Relaxed point defects in La3ScO6 (R-3)

Each is one defect in a periodic cell, named by the atoms that it adds and removes. Nearby atoms may have rearranged, and its site needn't be the most stable one. Unless it was free, the lattice is the bulk crystal's, which may come from another functional.

One interstitial S atom (La18O36SSc6, charge +4), loosely relaxed in r2SCAN:
61
Lattice="5.0038 -8.6668 0 -5.0038 -8.6668 0 0 0 -11.4247" pbc="T T T"
O -1.185 -12.992 -10.655
O 1.831 -11.867 -10.657
O -0.643 -9.815 -10.654
O 3.286 -8.413 -10.233
O -3.931 -7.316 -10.215
O 0.632 -1.607 -10.215
La 0.938 -8.051 -9.941
La -2.449 -5.45 -9.941
La 1.503 -3.825 -9.943
Sc -0.004 -11.557 -9.544
La -0.941 -14.927 -9.398
La 3.381 -10.684 -9.402
La -2.445 -9.063 -9.403
O -1.056 -7.145 -8.858
O 1.713 -6.004 -8.852
O -0.658 -4.183 -8.862
O 0.635 -13.363 -8.466
O -1.883 -11.209 -8.469
O 1.243 -10.099 -8.466
S 4.993 -8.668 -7.617
Sc -0.003 -5.778 -7.601
O -3.627 -8.88 -6.961
O -0.514 -16.034 -6.938
O 4.125 -9.764 -6.946
La 0.988 -13.797 -6.2
La -2.436 -11.287 -6.204
La 1.451 -9.577 -6.2
O 0.645 -7.342 -6.238
O -1.679 -5.556 -6.245
O 1.033 -4.436 -6.239
O -1.04 -12.938 -5.257
O 1.719 -11.762 -5.251
O -0.677 -9.966 -5.257
La -1.465 -7.681 -5.158
La 2.382 -6.098 -5.156
La -0.915 -3.562 -5.159
Sc -5.001 -8.666 -4.976
O -3.816 -7.147 -4.55
O 0.729 -1.787 -4.553
O 3.098 -8.403 -4.546
Sc 0.003 -11.555 -3.857
O -1.141 -7.258 -2.965
O 1.852 -6.03 -2.964
O -0.704 -4.05 -2.967
O 0.645 -13.12 -2.62
O -1.675 -11.335 -2.624
O 1.036 -10.22 -2.618
La 2.471 -8.295 -2.208
La -3.416 -6.661 -2.209
La 0.951 -2.375 -2.211
Sc 0.001 -5.78 -1.836
La -1.519 -13.491 -1.534
La 2.438 -11.913 -1.532
La -0.91 -9.28 -1.529
O -0.63 -15.729 -1.296
O 3.932 -10.022 -1.294
O -3.289 -8.922 -1.285
O 0.672 -7.535 -0.793
O -1.858 -5.485 -0.793
O 1.187 -4.315 -0.795
Sc 0.002 -0.002 -0.062

One interstitial S atom (La18O36SSc6, charge -1, atomic moments summing to 0.8 μB), loosely relaxed in r2SCAN:
61
Lattice="5.0038 -8.6668 0 -5.0038 -8.6668 0 0 0 -11.4247" pbc="T T T"
O 1.736 -11.893 -10.732
O -0.812 -9.788 -10.584
O -1.209 -13.097 -10.533
O 0.682 -1.634 -10.415
O 3.301 -8.407 -10.146
O -3.98 -7.344 -10.121
La -2.494 -5.458 -9.977
La 0.898 -8.046 -9.942
La 1.537 -3.793 -9.884
Sc -0.069 -11.552 -9.533
La 3.311 -10.732 -9.377
O -0.625 -4.313 -9.076
La -0.917 -15.065 -8.99
La -2.584 -9.027 -9.034
O -1.075 -7.124 -8.894
O 1.724 -6.031 -8.86
O 1.078 -10.001 -8.567
O 0.712 -13.3 -8.454
O -1.84 -11.265 -8.371
Sc 0.018 -5.756 -7.624
S 0.063 -1.325 -7.388
O 3.01 -11.211 -7.094
O -0.561 -15.429 -6.663
O -2.794 -8.736 -6.612
O 0.752 -7.354 -6.353
O -1.568 -5.506 -6.254
O 1.12 -4.438 -6.303
La 1.069 -13.69 -6.153
La 1.552 -9.681 -6.213
La -2.442 -11.11 -6.071
Sc -4.797 -8.43 -5.449
La 2.541 -6.095 -5.302
La -1.351 -7.645 -5.19
La -0.831 -3.418 -5.249
O -0.993 -12.832 -5.108
O -0.524 -9.965 -5.066
O 1.761 -11.799 -4.77
O 3.229 -8.479 -4.71
O -3.696 -6.973 -4.558
O 0.781 -1.612 -4.438
Sc -0.01 -11.547 -3.739
O 1.883 -6.059 -3.011
O -1.132 -7.267 -2.893
O -0.643 -4.038 -2.932
O 0.576 -13.135 -2.406
O -1.709 -11.33 -2.442
O 1.006 -10.188 -2.416
La 2.51 -8.323 -2.372
La -3.435 -6.672 -2.268
La 0.933 -2.312 -2.183
Sc 0.031 -5.78 -1.863
La 2.455 -11.932 -1.574
O -0.659 -15.773 -1.363
La -1.552 -13.546 -1.408
La -0.951 -9.245 -1.426
O 3.877 -9.994 -1.297
O -3.337 -8.841 -1.331
O 0.739 -7.549 -0.815
O -1.854 -5.51 -0.807
O 1.187 -4.351 -0.758
Sc 4.976 -8.645 -0.013

One interstitial S atom (La18O36SSc6, charge +1, atomic moments summing to 0.8 μB), loosely relaxed in r2SCAN:
61
Lattice="5.0038 -8.6668 0 -5.0038 -8.6668 0 0 0 -11.4247" pbc="T T T"
O 1.757 -11.903 -10.718
O -0.745 -9.79 -10.567
O -1.184 -13.097 -10.547
O 0.675 -1.596 -10.284
O 3.32 -8.401 -10.137
O -3.967 -7.346 -10.102
La 0.911 -8.06 -9.925
La -2.48 -5.482 -9.949
La 1.552 -3.824 -9.911
Sc -0.045 -11.58 -9.517
La 3.358 -10.717 -9.543
La -2.537 -9.043 -9.097
La -0.922 -15.044 -9.007
O -0.64 -4.255 -9.027
O -1.059 -7.141 -8.877
O 1.708 -6.025 -8.852
O 1.212 -10.084 -8.514
O 0.714 -13.306 -8.441
O -1.845 -11.282 -8.389
Sc -0.003 -5.755 -7.625
S 0.047 -1.312 -7.236
O 3.599 -10.752 -7.073
O -3.013 -8.859 -6.681
O -0.646 -15.47 -6.643
O 0.682 -7.367 -6.326
O -1.643 -5.533 -6.286
O 1.046 -4.43 -6.279
La 0.976 -13.744 -6.153
La 1.513 -9.623 -6.202
La -2.419 -11.204 -6.109
Sc 0.095 -17.02 -5.386
La 2.454 -6.089 -5.254
La -1.437 -7.701 -5.23
O -1.024 -12.861 -5.092
O -0.563 -9.964 -5.126
La -0.897 -3.591 -5.132
O 1.74 -11.749 -5.02
O 3.158 -8.42 -4.655
O 0.641 -1.685 -4.576
O -3.719 -6.998 -4.54
Sc 0.002 -11.532 -3.777
O 1.894 -6.055 -2.956
O -1.122 -7.268 -2.934
O -0.665 -4.052 -2.901
O 0.624 -13.12 -2.496
O -1.704 -11.305 -2.51
O 1.031 -10.196 -2.478
La 2.522 -8.319 -2.311
La -3.407 -6.667 -2.242
La 0.936 -2.314 -2.229
Sc 0.043 -5.797 -1.836
La 2.447 -11.927 -1.543
La -1.515 -13.516 -1.441
La -0.924 -9.251 -1.434
O -0.628 -15.762 -1.343
O -3.321 -8.881 -1.319
O 3.906 -10.028 -1.213
O 0.734 -7.55 -0.789
O -1.845 -5.516 -0.789
O 1.209 -4.289 -0.789
Sc 0.012 -17.28 -0.017

One interstitial S atom (La18O36SSc6, charge +3, atomic moments summing to 0.8 μB), loosely relaxed in r2SCAN:
61
Lattice="5.0038 -8.6668 0 -5.0038 -8.6668 0 0 0 -11.4247" pbc="T T T"
O 1.695 -11.911 -10.742
O -1.22 -13.017 -10.603
O -0.81 -9.736 -10.53
O 3.226 -8.197 -10.255
O -4.006 -7.253 -10.095
O 0.607 -1.508 -10.103
La 0.785 -7.935 -9.964
La 1.625 -3.745 -10.027
La -2.599 -5.447 -9.942
La 3.2 -10.419 -9.846
Sc -0.074 -11.53 -9.51
La -1.017 -14.975 -9.013
La -2.592 -9.007 -8.99
O -1.126 -6.966 -8.868
O 1.558 -5.857 -8.923
O 1.226 -10.023 -8.598
O 0.667 -13.29 -8.427
O -1.875 -11.29 -8.39
O -0.651 -3.704 -8.389
S 0.031 -2.555 -7.577
Sc 0.046 -5.891 -7.451
O 3.977 -10.147 -7.282
O -0.655 -15.635 -6.755
O -3.115 -9.003 -6.689
O 0.684 -7.457 -6.351
La 1.539 -9.693 -6.255
La 0.967 -13.893 -6.156
O -1.635 -5.636 -6.219
O 1.076 -4.587 -6.167
La -2.414 -11.293 -6.049
Sc -4.897 -8.602 -5.582
O -0.541 -10.044 -5.184
La -1.485 -7.833 -5.207
La 2.541 -6.231 -5.205
O -0.987 -12.974 -5.105
O 1.762 -11.816 -5.118
La -0.929 -3.696 -5.019
O 3.142 -8.575 -4.705
O -3.804 -7.225 -4.598
O 0.605 -1.854 -4.637
Sc 0.029 -11.591 -3.818
O -1.142 -7.317 -2.944
O 1.886 -6.139 -2.944
O -0.686 -4.106 -2.856
O 0.635 -13.183 -2.559
O -1.722 -11.352 -2.585
O 1.03 -10.273 -2.5
La 2.519 -8.393 -2.327
La -3.413 -6.722 -2.33
La 0.93 -2.324 -2.278
Sc 0.028 -5.868 -1.833
La -1.523 -13.567 -1.507
La 2.42 -12.008 -1.549
O -0.603 -15.806 -1.419
La -0.935 -9.321 -1.433
O -3.34 -8.928 -1.299
O 3.864 -10.076 -1.017
O 0.7 -7.61 -0.82
O 1.203 -4.299 -0.813
O -1.857 -5.562 -0.741
Sc 0.055 -17.197 -0.045

One interstitial C atom (CLa18O36Sc6, charge +2), loosely relaxed in r2SCAN:
61
Lattice="5.0038 -8.6668 0 -5.0038 -8.6668 0 0 0 -11.4247" pbc="T T T"
O 1.781 -11.862 -10.735
O -1.185 -12.98 -10.593
O -0.758 -9.697 -10.549
O 3.274 -8.201 -10.234
O 0.666 -1.46 -10.184
O -3.964 -7.215 -10.135
La 0.832 -7.915 -9.963
La -2.526 -5.408 -9.939
La 1.625 -3.7 -9.934
La 3.295 -10.428 -9.729
Sc -0.029 -11.497 -9.535
La -0.968 -14.949 -9.036
La -2.577 -8.964 -9.015
O -1.083 -6.952 -8.885
O 1.629 -5.854 -8.872
O 1.277 -9.981 -8.596
O 0.713 -13.272 -8.448
O -1.786 -11.231 -8.435
O -0.588 -3.738 -8.448
C 0.027 -2.758 -7.742
Sc 0.06 -5.853 -7.449
O -0.825 -1.911 -7.234
O -0.64 -15.655 -6.797
O -3.077 -8.948 -6.711
O 0.689 -7.456 -6.361
La 1.552 -9.71 -6.253
La 0.964 -13.887 -6.176
La -2.523 -11.292 -6.175
O -1.641 -5.618 -6.232
O 1.044 -4.61 -6.08
Sc -4.867 -8.629 -5.617
O -1.015 -12.958 -5.157
O -0.556 -10.034 -5.226
La -1.471 -7.82 -5.22
La 2.556 -6.228 -5.219
O 1.736 -11.827 -5.113
La -0.92 -3.631 -5.075
O 3.153 -8.595 -4.743
O -3.817 -7.222 -4.619
O 0.65 -1.819 -4.618
Sc -0.034 -11.575 -3.856
O -1.135 -7.29 -2.949
O 1.901 -6.109 -2.949
O -0.689 -4.064 -2.877
O 0.611 -13.154 -2.568
O -1.72 -11.33 -2.555
O 1.015 -10.231 -2.542
La -3.417 -6.689 -2.36
La 2.536 -8.375 -2.35
La 0.923 -2.309 -2.274
Sc 0.031 -5.819 -1.838
La 2.415 -11.954 -1.574
La -1.538 -13.531 -1.477
O -0.607 -15.767 -1.419
La -0.925 -9.279 -1.445
O -3.329 -8.882 -1.341
O 3.873 -10.035 -1.075
O 0.725 -7.574 -0.828
O -1.866 -5.524 -0.769
O 1.189 -4.287 -0.774
Sc 0.07 -17.192 -0.059

One interstitial C atom (CLa18O36Sc6, charge +4), loosely relaxed in r2SCAN:
61
Lattice="5.0038 -8.6668 0 -5.0038 -8.6668 0 0 0 -11.4247" pbc="T T T"
O 1.73 -11.882 -10.695
O -1.19 -13.017 -10.562
O -0.77 -9.736 -10.525
O 3.253 -8.212 -10.224
O -3.998 -7.272 -10.09
O 0.647 -1.534 -10.082
La 0.838 -7.961 -9.992
La -2.6 -5.45 -9.965
La 1.642 -3.758 -9.961
La 3.283 -10.438 -9.741
Sc -0.055 -11.519 -9.496
La -0.973 -14.984 -9.006
La -2.585 -9.008 -9.01
O -1.109 -7.025 -8.853
O 1.609 -5.906 -8.818
O -0.742 -3.976 -8.729
O 1.249 -9.986 -8.553
O 0.698 -13.287 -8.413
O -1.866 -11.257 -8.365
C -0.398 -3.319 -7.658
Sc -0.028 -5.973 -7.561
O -0.99 -2.253 -7.3
O 0.567 -3.838 -6.952
O -0.602 -15.667 -6.736
O -3.057 -8.947 -6.653
La 1.523 -9.668 -6.258
O 0.738 -7.314 -6.265
La 0.975 -13.852 -6.17
O -1.55 -5.493 -6.17
La -2.397 -11.156 -6.052
Sc -4.796 -8.583 -5.538
O -1.051 -12.945 -5.174
O -0.539 -9.967 -5.193
La -1.437 -7.72 -5.15
La 2.64 -6.303 -5.196
O 1.712 -11.762 -5.118
La -1.041 -3.504 -4.915
O 3.186 -8.557 -4.721
O -3.77 -7.17 -4.582
O 0.657 -1.833 -4.601
Sc -0.004 -11.578 -3.787
O 1.918 -6.122 -2.984
O -1.135 -7.289 -2.911
O -0.674 -4.074 -2.817
O 0.63 -13.163 -2.58
O -1.709 -11.342 -2.565
O 1.029 -10.259 -2.517
La 2.534 -8.392 -2.298
La -3.413 -6.707 -2.294
La 0.947 -2.324 -2.212
Sc 0.036 -5.84 -1.814
La -1.512 -13.56 -1.469
La 2.404 -11.971 -1.502
O -0.602 -15.799 -1.387
La -0.931 -9.3 -1.425
O -3.325 -8.914 -1.279
O 3.87 -10.07 -1.015
O 0.738 -7.595 -0.834
O 1.23 -4.316 -0.773
O -1.857 -5.543 -0.745
Sc 0.063 -17.218 -0.026

One interstitial C atom (CLa18O36Sc6, atomic moments summing to 1.2 μB), loosely relaxed in r2SCAN:
61
Lattice="5.0038 -8.6668 0 -5.0038 -8.6668 0 0 0 -11.4247" pbc="T T T"
O 1.826 -11.871 -10.687
O -1.191 -13.074 -10.591
O -0.759 -9.803 -10.563
O 0.671 -1.625 -10.36
O 3.312 -8.434 -10.171
O -3.979 -7.367 -10.127
La -2.483 -5.483 -9.981
La 0.883 -8.102 -9.935
La 1.53 -3.823 -9.921
Sc -0.038 -11.571 -9.527
La 3.43 -10.68 -9.377
La -0.936 -15.048 -9.086
La -2.639 -9.053 -9.002
O -0.673 -4.278 -8.996
O -1.081 -7.159 -8.904
O 1.686 -6.041 -8.902
O 0.708 -13.333 -8.469
O 1.211 -10.112 -8.492
O -1.861 -11.3 -8.418
Sc -0.001 -5.795 -7.631
C 0.077 -1.719 -7.344
O 3.831 -10.207 -6.905
O -0.623 -15.609 -6.799
O -2.877 -8.784 -6.641
O 0.694 -7.401 -6.359
O -1.643 -5.522 -6.303
O 1.073 -4.524 -6.272
La 0.969 -13.837 -6.186
La 1.523 -9.64 -6.186
La -2.498 -11.187 -6.135
Sc -4.844 -8.573 -5.64
La 2.52 -6.157 -5.298
La -1.418 -7.698 -5.219
La -0.863 -3.527 -5.221
O -1.017 -12.902 -5.146
O 1.739 -11.798 -5.089
O -0.571 -9.981 -5.112
O 3.157 -8.45 -4.682
O -3.807 -7.122 -4.621
O 0.704 -1.734 -4.571
Sc -0.011 -11.567 -3.822
O 1.88 -6.076 -2.999
O -0.684 -4.064 -2.977
O -1.144 -7.296 -2.914
O 0.623 -13.144 -2.526
O -1.696 -11.338 -2.525
O 1.029 -10.228 -2.51
La 2.53 -8.342 -2.374
La -3.446 -6.707 -2.338
La 0.923 -2.329 -2.278
Sc 0.024 -5.815 -1.87
La -1.541 -13.537 -1.471
La 2.453 -11.942 -1.537
O -0.639 -15.765 -1.353
La -0.931 -9.277 -1.436
O -3.325 -8.888 -1.363
O 3.911 -10.025 -1.299
O 0.721 -7.568 -0.808
O -1.874 -5.526 -0.83
O 1.185 -4.327 -0.806
Sc -4.992 -8.649 -0.053

One interstitial C atom (CLa18O36Sc6, charge -2), loosely relaxed in r2SCAN:
61
Lattice="5.0038 -8.6668 0 -5.0038 -8.6668 0 0 0 -11.4247" pbc="T T T"
O -1.19 -13.021 -10.672
O 1.789 -11.885 -10.697
O -0.771 -9.792 -10.577
O 3.225 -8.47 -10.503
O 0.674 -1.647 -10.314
O -3.99 -7.39 -10.164
La -2.536 -5.464 -9.958
La 1.589 -3.911 -9.951
La 0.895 -8.159 -9.916
Sc -0.047 -11.646 -9.536
La 3.465 -10.631 -9.29
La -2.627 -9.061 -9.068
O -0.639 -4.273 -9.004
O -1.096 -7.157 -8.884
O 1.692 -6.106 -8.906
La -0.953 -15.48 -8.795
O 0.694 -13.397 -8.475
O 1.104 -10.214 -8.466
O -1.928 -11.317 -8.445
C 3.886 -8.971 -7.569
Sc 0.005 -5.762 -7.646
O 3.958 -10.28 -6.885
O -3.008 -8.899 -6.739
O -0.64 -15.184 -6.496
O 1.074 -4.403 -6.359
La 1.641 -9.53 -6.254
O 0.674 -7.302 -6.318
O -1.634 -5.466 -6.338
La 0.991 -13.678 -6.142
La -2.437 -11.157 -6.119
Sc 0.004 -17.174 -5.782
La -1.478 -7.684 -5.3
La -0.863 -3.418 -5.267
La 2.474 -6.061 -5.232
O -0.578 -9.91 -5.104
O -1.044 -12.77 -5.028
O 1.767 -11.672 -5.028
O -3.702 -7.034 -4.671
O 3.163 -8.382 -4.605
O 0.777 -1.793 -4.606
Sc 0.036 -11.454 -3.805
O -1.11 -7.273 -2.979
O -0.668 -4.06 -3
O 1.896 -6.044 -2.944
O 0.682 -13.101 -2.541
O -1.641 -11.292 -2.475
O 1.055 -10.183 -2.428
La -3.418 -6.682 -2.41
La 2.54 -8.306 -2.307
La 0.973 -2.337 -2.335
Sc 0.027 -5.788 -1.875
La -1.473 -13.508 -1.468
La 2.489 -11.923 -1.514
O -0.568 -15.753 -1.438
O 3.993 -10.037 -1.42
La -0.926 -9.229 -1.427
O -3.293 -8.881 -1.395
O 0.678 -7.52 -0.777
O -1.869 -5.519 -0.831
O 1.201 -4.31 -0.833
Sc -4.979 -8.656 -0.105

One interstitial C atom (CLa18O36Sc6, charge -1, atomic moments summing to 0.6 μB), loosely relaxed in r2SCAN:
61
Lattice="5.0038 -8.6668 0 -5.0038 -8.6668 0 0 0 -11.4247" pbc="T T T"
O 1.795 -11.88 -10.696
O -1.196 -13.1 -10.607
O -0.77 -9.798 -10.578
O 3.243 -8.442 -10.443
O 0.649 -1.622 -10.261
O -3.994 -7.371 -10.15
La -2.523 -5.469 -9.97
La 1.561 -3.886 -9.95
La 0.892 -8.134 -9.929
Sc -0.062 -11.644 -9.53
La 3.404 -10.638 -9.341
La -2.61 -9.047 -9.076
O -0.662 -4.238 -8.994
La -0.943 -15.325 -8.878
O -1.087 -7.14 -8.898
O 1.685 -6.079 -8.907
O 0.692 -13.387 -8.471
O 1.11 -10.208 -8.472
O -1.922 -11.307 -8.446
Sc -0.004 -5.752 -7.642
C 3.936 -9.008 -7.547
O 3.979 -10.244 -6.885
O -3.008 -8.896 -6.733
O -0.671 -15.232 -6.555
O 1.063 -4.399 -6.352
O 0.673 -7.318 -6.338
O -1.633 -5.469 -6.318
La 1.586 -9.555 -6.249
La 0.982 -13.707 -6.143
La -2.437 -11.167 -6.12
Sc -4.911 -8.509 -5.726
La -1.463 -7.679 -5.29
La -0.863 -3.426 -5.25
La 2.469 -6.068 -5.243
O -1.038 -12.791 -5.05
O -0.57 -9.922 -5.117
O 1.762 -11.688 -5.048
O 3.16 -8.398 -4.658
O -3.724 -7.066 -4.668
O 0.776 -1.755 -4.608
Sc 0.029 -11.482 -3.799
O -1.11 -7.274 -2.979
O -0.663 -4.055 -3.004
O 1.908 -6.052 -2.944
O 0.676 -13.115 -2.541
O -1.643 -11.302 -2.478
O 1.058 -10.194 -2.451
La -3.414 -6.692 -2.389
La 2.548 -8.324 -2.338
La 0.972 -2.329 -2.336
Sc 0.039 -5.793 -1.88
La 2.493 -11.924 -1.533
O -0.575 -15.762 -1.432
La -1.48 -13.517 -1.449
O 3.987 -10.039 -1.381
La -0.913 -9.233 -1.434
O -3.291 -8.888 -1.369
O 0.695 -7.526 -0.787
O -1.863 -5.517 -0.834
O 1.202 -4.302 -0.83
Sc -4.982 -8.652 -0.09

One interstitial C atom (CLa18O36Sc6, charge +1, atomic moments summing to 0.6 μB), loosely relaxed in r2SCAN:
61
Lattice="5.0038 -8.6668 0 -5.0038 -8.6668 0 0 0 -11.4247" pbc="T T T"
O 1.809 -11.887 -10.712
O -1.189 -13.067 -10.58
O -0.738 -9.79 -10.559
O 0.697 -1.596 -10.371
O 3.321 -8.387 -10.176
O -3.973 -7.345 -10.124
La -2.478 -5.481 -9.964
La 0.888 -8.068 -9.938
La 1.538 -3.822 -9.917
Sc -0.037 -11.579 -9.526
La 3.408 -10.657 -9.534
La -0.934 -15.032 -9.055
La -2.599 -9.057 -9.066
O -1.082 -7.148 -8.878
O 1.676 -6.02 -8.873
O -0.681 -4.212 -8.936
O 0.713 -13.326 -8.464
O 1.279 -10.102 -8.511
O -1.838 -11.292 -8.41
Sc -0.017 -5.785 -7.608
C 0.166 -1.928 -7.399
O 4.052 -10.199 -7.022
O -0.653 -15.601 -6.753
O -3.141 -8.893 -6.705
O 0.658 -7.411 -6.338
O -1.659 -5.55 -6.268
La 0.953 -13.828 -6.185
La 1.508 -9.635 -6.204
O 1.044 -4.52 -6.236
La -2.489 -11.231 -6.119
Sc -4.881 -8.522 -5.519
La -1.474 -7.739 -5.254
La 2.491 -6.16 -5.281
O -0.582 -9.98 -5.174
O -1.021 -12.914 -5.136
O 1.751 -11.777 -5.124
La -0.877 -3.568 -5.139
O 3.138 -8.488 -4.701
O -3.8 -7.122 -4.594
O 0.656 -1.738 -4.554
Sc -0.015 -11.56 -3.825
O -1.131 -7.292 -2.971
O 1.898 -6.08 -2.982
O -0.679 -4.067 -2.939
O 0.627 -13.132 -2.552
O -1.695 -11.323 -2.541
O 1.025 -10.222 -2.536
La 2.529 -8.346 -2.359
La -3.418 -6.687 -2.317
La 0.924 -2.317 -2.243
Sc 0.039 -5.817 -1.865
La 2.44 -11.939 -1.553
La -1.531 -13.529 -1.472
O -0.625 -15.76 -1.378
La -0.918 -9.267 -1.443
O -3.313 -8.873 -1.362
O 3.891 -10.031 -1.231
O 0.725 -7.571 -0.813
O -1.857 -5.53 -0.817
O 1.195 -4.327 -0.796
Sc 0.027 -17.27 -0.06

One interstitial C atom (CLa18O36Sc6, charge +3, atomic moments summing to 0.6 μB), loosely relaxed in r2SCAN:
61
Lattice="5.0038 -8.6668 0 -5.0038 -8.6668 0 0 0 -11.4247" pbc="T T T"
O 1.778 -11.854 -10.664
O -1.195 -13.006 -10.564
O -0.756 -9.742 -10.535
O 3.28 -8.269 -10.198
O 0.663 -1.517 -10.184
O -3.982 -7.256 -10.11
La 0.869 -7.99 -9.988
La -2.561 -5.42 -9.943
La 1.608 -3.754 -9.921
La 3.336 -10.482 -9.594
Sc -0.046 -11.52 -9.501
La -0.967 -14.986 -9.042
La -2.588 -9.008 -9.032
O -1.102 -7.05 -8.886
O 1.619 -5.948 -8.829
O -0.705 -4.061 -8.652
O 1.257 -9.994 -8.526
O 0.689 -13.288 -8.416
O -1.843 -11.247 -8.378
C -0.133 -3.241 -7.706
Sc -0.057 -5.947 -7.566
O -0.921 -2.274 -7.206
O -0.628 -15.663 -6.763
O 0.647 -3.972 -6.809
O -3.079 -8.931 -6.682
O 0.708 -7.326 -6.263
La 0.959 -13.862 -6.162
La 1.525 -9.678 -6.233
O -1.615 -5.573 -6.173
La -2.436 -11.15 -6.087
Sc -4.826 -8.601 -5.555
O -1.075 -12.935 -5.171
O -0.547 -9.985 -5.191
La -1.459 -7.752 -5.152
La 2.597 -6.276 -5.236
O 1.695 -11.787 -5.104
La -1.032 -3.555 -4.989
O 3.164 -8.539 -4.732
O -3.808 -7.183 -4.578
O 0.647 -1.813 -4.592
Sc -0.019 -11.573 -3.794
O 1.888 -6.094 -3.012
O -1.153 -7.277 -2.907
O -0.689 -4.055 -2.827
O -1.714 -11.328 -2.554
O 0.616 -13.138 -2.547
O 1.021 -10.243 -2.52
La 2.523 -8.365 -2.323
La -3.432 -6.68 -2.289
La 0.931 -2.309 -2.217
Sc 0.02 -5.814 -1.817
La -1.546 -13.542 -1.469
La 2.413 -11.944 -1.486
O -0.63 -15.769 -1.382
La -0.939 -9.285 -1.429
O -3.328 -8.88 -1.309
O 3.881 -10.035 -1.109
O 0.735 -7.578 -0.833
O 1.201 -4.318 -0.757
O -1.86 -5.524 -0.74
Sc 0.046 -17.222 -0.038

One interstitial Fe atom (FeLa18O36Sc6, charge +2, atomic moments summing to 3.9 μB), loosely relaxed in r2SCAN:
61
Lattice="5.0038 -8.6668 0 -5.0038 -8.6668 0 0 0 -11.4247" pbc="T T T"
Sc -4.994 -8.672 -11.308
O -1.208 -12.959 -10.68
O 1.843 -11.923 -10.679
O -0.558 -9.808 -10.702
La 1.047 -8.059 -9.968
La -2.461 -5.535 -9.989
La 1.47 -3.785 -9.982
O 0.59 -1.533 -9.852
O -3.977 -7.398 -9.849
O 3.49 -8.435 -9.68
Sc 0.023 -11.555 -9.595
La -2.286 -9.087 -9.247
La -0.971 -14.765 -9.136
La 3.312 -10.844 -9.127
O -0.937 -7.166 -8.965
O 1.679 -5.947 -8.937
O -0.682 -4.289 -8.949
O 0.753 -13.267 -8.472
O -1.841 -11.317 -8.496
O 1.13 -10.072 -8.485
Fe 0.002 -0.007 -8.175
Sc 0.004 -5.792 -7.624
O -3.408 -8.932 -7.047
O -0.682 -15.684 -6.88
O 3.865 -10.044 -6.888
O 0.635 -7.349 -6.302
O -1.688 -5.556 -6.322
O 1.033 -4.424 -6.33
La 0.934 -13.875 -6.182
La -2.498 -11.205 -6.222
La 1.52 -9.59 -6.197
Sc 4.951 -8.66 -5.494
La -1.529 -7.726 -5.268
La 2.453 -6.109 -5.284
La -0.932 -3.474 -5.274
O -1.062 -12.89 -5.201
O 1.685 -11.786 -5.176
O -0.681 -9.972 -5.195
O 3.113 -8.391 -4.593
O -3.83 -7.202 -4.609
O 0.704 -1.74 -4.621
Sc -0.016 -11.556 -3.876
O -1.178 -7.263 -3.013
O 1.886 -6.052 -2.998
O -0.697 -3.996 -2.999
O 0.625 -13.158 -2.579
O -1.702 -11.296 -2.569
O 1.06 -10.211 -2.579
La 2.555 -8.312 -2.303
La -3.482 -6.728 -2.298
La 0.917 -2.282 -2.315
Sc 0.008 -5.768 -1.925
La -1.544 -13.483 -1.523
La 2.445 -11.922 -1.527
La -0.888 -9.244 -1.528
O -0.643 -15.752 -1.109
O 3.94 -9.996 -1.12
O -3.302 -8.91 -1.101
O -1.898 -5.543 -0.863
O 1.152 -4.247 -0.855
O 0.757 -7.528 -0.837

One interstitial Fe atom (FeLa18O36Sc6, charge +4, atomic moments summing to 3.8 μB), loosely relaxed in r2SCAN:
61
Lattice="5.0038 -8.6668 0 -5.0038 -8.6668 0 0 0 -11.4247" pbc="T T T"
Sc 0.005 -0.027 -11.276
O -1.247 -12.925 -10.685
O 1.815 -11.991 -10.697
O -0.519 -9.801 -10.695
La -2.492 -5.589 -9.956
La 1.416 -3.772 -9.999
La 1.054 -8.042 -9.949
O 0.572 -1.529 -9.789
Sc 0.023 -11.567 -9.611
O 3.556 -8.419 -9.487
O -4.081 -7.526 -9.458
La -2.237 -9.158 -9.253
La 3.27 -10.883 -9.246
La -1.047 -14.656 -9.114
O -0.941 -7.201 -8.961
O -0.762 -4.315 -8.955
O 1.636 -5.917 -8.938
O 0.743 -13.263 -8.474
O -1.84 -11.34 -8.483
O 1.154 -10.095 -8.503
Fe -0.025 -17.276 -8.165
Sc -0.012 -5.795 -7.605
O 4.013 -9.786 -7.124
O -3.539 -8.9 -7.123
O -0.628 -15.684 -6.91
O 0.651 -7.351 -6.299
O -1.67 -5.568 -6.282
O 1.03 -4.436 -6.31
La 0.971 -13.862 -6.178
La -2.486 -11.242 -6.204
La 1.518 -9.569 -6.225
Sc -0.014 -17.293 -5.426
La 2.455 -6.121 -5.254
O -1.05 -12.891 -5.221
O 1.722 -11.753 -5.216
O -0.656 -9.965 -5.244
La -1.473 -7.709 -5.202
La -0.919 -3.53 -5.206
O 3.137 -8.423 -4.605
O -3.803 -7.213 -4.588
O 0.687 -1.742 -4.634
Sc 0.004 -11.542 -3.889
O -1.164 -7.261 -2.97
O 1.901 -6.075 -2.979
O -0.678 -4.003 -2.976
O 0.628 -13.16 -2.606
O -1.702 -11.277 -2.597
O 1.08 -10.218 -2.583
La 2.551 -8.317 -2.287
La -3.467 -6.712 -2.268
La 0.944 -2.286 -2.289
Sc 0.023 -5.782 -1.89
La -1.542 -13.47 -1.52
La 2.438 -11.96 -1.523
La -0.856 -9.253 -1.513
O -0.613 -15.743 -0.996
O 3.925 -9.995 -1.007
O -3.288 -8.889 -0.975
O 1.152 -4.229 -0.858
O 0.785 -7.53 -0.81
O -1.898 -5.573 -0.815
